Relaxed structures: In(101) on YPO4(100) (zircon structure)

The metal film is strained to fit the substrate, and the learned potential PET-MAD placed it. DFT then relaxed the substrate's upper half and the film's two nearest planes, with the rest of the film rigid.

The strained film alone (36 In atoms), relaxed in r2SCAN+rVV10:
36
Lattice="6.0188 6.8764 0 -6.0188 6.8764 0 0 0 31.0996" pbc="T T F"
In -0.345 3.542 17.285
In 2.897 4.093 17.311
In -2.434 5.767 17.321
In 1.032 6.519 17.285
In 4.377 6.968 17.303
In -4.557 7.95 17.331
In -1.083 8.722 17.334
In 2.561 9.436 17.267
In 0.417 11.595 17.295
In -0.56 1.503 19.956
In -2.503 3.828 19.988
In 0.858 4.547 20.005
In 4.16 5.232 20
In -4.596 6.04 20.008
In -1.157 6.819 19.996
In 2.211 7.596 19.992
In -3.225 9.062 20.005
In 0.176 9.835 19.997
In 0.916 2.618 22.651
In -1.09 4.91 22.651
In 2.254 5.674 22.651
In 5.597 6.438 22.651
In -3.096 7.202 22.651
In 0.247 7.966 22.651
In 3.591 8.73 22.651
In -1.759 10.258 22.651
In 1.585 11.022 22.651
In -1.019 3.004 25.351
In 2.325 3.768 25.351
In -3.025 5.296 25.351
In 0.319 6.06 25.351
In 3.662 6.824 25.351
In -5.031 7.588 25.351
In -1.688 8.352 25.351
In 1.656 9.116 25.351
In -0.35 11.408 25.351

The substrate's slab alone (48 O, 12 P and 12 Y atoms), relaxed in r2SCAN+rVV10:
72
Lattice="6.0188 6.8764 0 -6.0188 6.8764 0 0 0 31.0996" pbc="T T F"
O -2.498 3.437 5.5
O -2.018 6.876 5.5
O 4 6.876 5.5
O -2.498 10.314 5.5
O -0.482 2.251 6.607
P -1.488 3.439 6.621
O -0.484 4.627 6.606
O -4.032 5.688 6.609
O 1.987 5.688 6.609
P -3.027 6.876 6.622
P 2.992 6.876 6.622
O -4.031 8.064 6.608
O 1.987 8.064 6.608
O -0.482 9.127 6.607
P -1.488 10.315 6.621
O -0.484 11.503 6.606
Y 1.598 3.438 6.745
Y -0.095 6.877 6.743
Y 5.924 6.877 6.743
Y 1.598 10.315 6.745
O -2.38 3.438 7.911
O -2.133 6.876 7.91
O 3.885 6.877 7.91
O -2.38 10.314 7.911
O 0.965 3.439 8.935
O -5.48 6.876 8.936
O 0.538 6.876 8.936
O 0.965 10.316 8.935
O -0.959 2.233 10.14
Y -3.009 3.438 10.14
P 0 3.438 10.14
Y 3.009 3.438 10.14
O -0.959 4.644 10.14
O -3.556 5.671 10.14
O 2.463 5.671 10.14
P -4.514 6.876 10.14
Y -1.505 6.876 10.14
P 1.505 6.876 10.14
Y 4.514 6.876 10.14
O -3.556 8.082 10.14
O 2.463 8.082 10.14
O -0.959 9.109 10.14
P 0 10.315 10.14
O -0.959 11.52 10.14
O 0.966 3.439 11.346
O -5.481 6.876 11.346
O 0.538 6.876 11.346
O 0.966 10.315 11.346
O -2.38 3.437 12.37
O -2.132 6.874 12.37
O 3.887 6.874 12.37
O -2.38 10.313 12.37
Y 1.599 3.437 13.537
Y -0.094 6.875 13.538
Y 5.925 6.875 13.538
Y 1.599 10.314 13.537
O -0.481 2.25 13.673
P -1.487 3.437 13.659
O -0.483 4.626 13.673
O -4.031 5.688 13.672
O 1.988 5.688 13.672
P -3.026 6.875 13.658
P 2.993 6.875 13.658
O -4.031 8.063 13.668
O 1.988 8.063 13.668
O -0.481 9.127 13.673
P -1.487 10.313 13.659
O -0.483 11.502 13.673
O -2.497 3.434 14.78
O -2.017 6.877 14.781
O 4.002 6.877 14.781
O -2.497 10.31 14.78

The strained film alone (36 In atoms), relaxed in r2SCAN+rVV10:
36
Lattice="6.0188 6.8764 0 -6.0188 6.8764 0 0 0 31.0996" pbc="T T F"
In -0.421 3.335 17.104
In 2.923 4.099 17.104
In -2.427 5.627 17.104
In 0.917 6.391 17.104
In 4.261 7.155 17.104
In -4.433 7.919 17.104
In -1.089 8.683 17.104
In 2.254 9.447 17.104
In 0.248 11.739 17.104
In -0.495 1.31 19.794
In -2.502 3.603 19.794
In 0.842 4.367 19.794
In 4.186 5.131 19.794
In -4.508 5.895 19.794
In -1.164 6.659 19.794
In 2.18 7.423 19.794
In -3.17 8.951 19.794
In 0.174 9.715 19.794
In 0.981 2.534 22.46
In -1.025 4.826 22.46
In 2.319 5.59 22.46
In -3.031 7.118 22.46
In 0.312 7.882 22.46
In 3.656 8.646 22.46
In -1.694 10.174 22.46
In 1.65 10.938 22.46
In -0.356 13.231 22.46
In -0.954 2.92 25.159
In 2.39 3.684 25.159
In -2.96 5.212 25.159
In 0.384 5.976 25.159
In 3.728 6.74 25.159
In -4.966 7.504 25.159
In -1.623 8.268 25.159
In 1.721 9.032 25.159
In -0.285 11.324 25.159
